Relaxed structures from a DFT study of the gas-phase protolysis SnCl4 + HCOOH → Sn(HCOO)Cl3 + HCl

They can include metastable forms and fragments. Learned potentials proposed many of the starting structures.

A free molecule (1 C, 3 Cl, 1 H, 2 O and 1 Sn atoms, singlet), relaxed in ωB97X-D3(BJ):
8
pbc="F F F"
Sn 0.361 -0.488 0.74
Cl 0.917 0.379 2.788
Cl 2.327 -1.29 -0.082
Cl -1.272 -2.008 1.199
O -0.282 1.328 -0.047
C -0.601 0.862 -1.206
H -1.007 1.563 -1.954
O -0.442 -0.345 -1.437
